Relaxed surfaces of Cr2Se2BrI (Imm2)

Miller indices refer to the conventional cell with roughly a = 7.5 Å, b = 7.5 Å, c = 10.6 Å. A slab's termination, or an adsorbate's site, needn't be the most stable one. Unless it was free, the lattice is the bulk crystal's, which may come from another functional.

A (110) slab (4 Br, 8 Cr, 4 I and 8 Se atoms, net moment 24 μB), relaxed in r2SCAN+rVV10:
24
Lattice="7.5142 0 0 0.1233 7.5132 0 0 0 22.4912" pbc="T T F"
I 5.692 3.779 6.919
Br 1.711 3.712 7.159
Cr 7.532 1.801 7.444
Se 1.814 7.468 7.374
Se 5.948 7.51 7.395
Cr 0.094 5.674 7.469
Se 7.504 1.719 9.869
I 3.753 1.97 9.857
Se 0.106 5.771 9.898
Cr 1.877 7.509 9.87
Cr 5.859 7.512 9.888
Br 3.869 5.759 9.992
Br 5.562 0.033 12.499
I 1.838 0.086 12.634
Cr 3.846 2.053 12.621
Se 2.151 3.845 12.622
Se 5.612 3.795 12.593
Cr 3.9 5.585 12.603
Cr 2.069 3.818 15.047
Cr 5.709 3.805 15.022
Se 3.887 2.116 15.117
Se 3.901 5.496 15.096
Br 0.13 2.157 15.333
I 0.121 5.69 15.572

A (001) slab (4 Br, 8 Cr, 4 I and 8 Se atoms, net moment 24 μB), relaxed in r2SCAN+rVV10 with the first 12 atoms held:
24
Lattice="7.525 0 0 0 7.6259 0 0 0 22.1822" pbc="T T F"
I 1.862 0 9.761
I 5.663 0 9.761
Cr 3.762 2.049 9.773
Se 2.021 3.813 9.771
Se 5.504 3.813 9.771
Cr 3.762 5.577 9.773
Br 3.762 1.781 12.41
Br 3.762 5.845 12.41
Cr 1.792 0 12.557
Cr 5.733 0 12.557
Se 0 1.707 12.577
Se 0 5.919 12.577
Br 0 2.123 7.015
Br 0 5.503 7.015
Se 3.762 2.146 7.274
Se 3.762 5.48 7.274
Cr 1.909 3.813 7.352
Cr 5.616 3.813 7.352
Cr 0 1.799 14.99
Cr 0 5.826 14.99
Se 1.716 0 15.052
Se 5.809 0 15.052
I 1.83 3.813 15.364
I 5.694 3.813 15.364

A (101) slab (4 Br, 8 Cr, 4 I and 8 Se atoms, net moment 24 μB), relaxed in r2SCAN+rVV10 with the first 8 atoms held:
24
Lattice="7.5142 0 0 -3.7463 6.5137 0 0 0 26.6363" pbc="T T F"
Cr 3.621 2.252 11.665
I 1.622 1.213 13.318
I 3.525 4.503 13.318
Br 5.334 1.261 13.428
Se -0.216 4.471 13.586
Cr 3.548 0.018 14.957
Cr 5.521 3.429 14.957
Cr 1.542 3.455 14.985
I -0.109 2.179 7.132
Se 3.727 2.259 7.42
Br -1.993 5.478 7.402
Cr 1.917 1.18 8.729
Cr 5.496 1.343 8.867
Cr 3.854 4.276 8.852
Br 7.373 0.044 10.105
Se 1.97 3.262 10.116
Se 3.711 0.245 10.206
Se 5.457 3.255 10.358
Br 3.539 2.304 16.338
Se -0.222 2.439 16.388
Se -1.957 5.484 16.353
Se 1.509 5.479 16.427
Cr -0.298 4.432 17.744
I -1.356 3.823 19.958

A (121) slab (8 Br, 16 Cr, 8 I and 16 Se atoms, net moment 48 μB), relaxed in r2SCAN+rVV10 with the first 17 atoms held:
48
Lattice="7.5142 0 0 -3.5212 12.5231 0 0 0 27.8694" pbc="T T F"
Cr 0.202 9.337 11.899
Se 3.756 1.011 12.61
I -0.018 1.28 12.622
Br 1.915 7.436 12.59
I -1.798 7.536 12.655
Cr -1.543 12.011 13.415
Cr 1.992 11.988 13.385
Cr 0.128 5.725 13.567
Se 0.223 10.419 14.129
Br 3.977 10.491 14.302
Se 1.844 4.118 14.367
Se 5.893 4.177 14.385
Cr 0.079 2.546 15.112
Br 1.791 0.645 15.803
Se 0.111 6.743 15.823
I 3.852 7.012 15.835
I 5.593 0.745 15.869
Cr 3.961 6.428 7.532
Se 5.699 4.892 8.032
Se 2.11 5.046 8.045
Cr 3.839 3.453 8.922
I 1.901 1.575 9.119
Br 5.468 1.578 9.332
I 0.115 8.03 9.327
Se 3.844 7.81 9.465
Cr 5.642 6.216 10.221
Cr 2.072 6.231 10.277
Cr 3.764 0.015 10.416
Se 3.86 4.673 11.037
Br 0.12 4.727 11.08
Se 1.954 10.903 11.131
Se -1.499 10.955 11.158
Cr 1.892 5.186 16.647
Cr 5.829 5.219 16.664
Cr 3.998 11.412 16.752
Se 0.098 3.614 17.339
Br 3.866 3.698 17.344
Se -1.791 9.804 17.464
Se 2.25 9.839 17.484
Cr 3.966 8.188 18.3
Br -1.771 6.464 18.898
Se 3.998 12.385 19.033
I 1.989 6.442 19.093
I 3.744 0.237 19.368
Cr -1.694 10.809 19.65
Cr 2.16 10.83 19.677
Se 3.992 9.368 20.507
Br 0.226 9.468 20.642
